Relaxed crystal structures

HoH2 (Fm-3m), relaxed in r2SCAN:
{"group": "Fm-3m", "cell": {"a": 5.139}, "sites": [["Ho", "4a", 0, 0, 0], ["H", "8c", 0.25, 0.25, 0.25]]}

TaH2 (Fm-3m), relaxed in r2SCAN:
{"group": "Fm-3m", "cell": {"a": 4.509}, "sites": [["Ta", "4a", 0, 0, 0], ["H", "8c", 0.25, 0.25, 0.25]]}

TaH2 (P63mc), relaxed in PBEsol:
{"group": "P6_3mc", "cell": {"a": 3.2, "c": 5.102}, "sites": [["Ta", "2b", "1/3", "2/3", 0.25], ["H", "2b", "1/3", "2/3", 0.6177], ["H", "2a", 0, 0, 0.3477]]}

TiH2 (P63mc), relaxed in r2SCAN:
{"group": "P6_3mc", "cell": {"a": 3.047, "c": 5.475}, "sites": [["Ti", "2b", "1/3", "2/3", 0.25], ["H", "2b", "1/3", "2/3", 0.599], ["H", "2a", 0, 0, 0.3412]]}

NbH2 (P63mc), relaxed in r2SCAN:
{"group": "P6_3mc", "cell": {"a": 3.229, "c": 5.195}, "sites": [["Nb", "2b", "1/3", "2/3", 0.25], ["H", "2b", "1/3", "2/3", 0.6157], ["H", "2a", 0, 0, 0.3446]]}
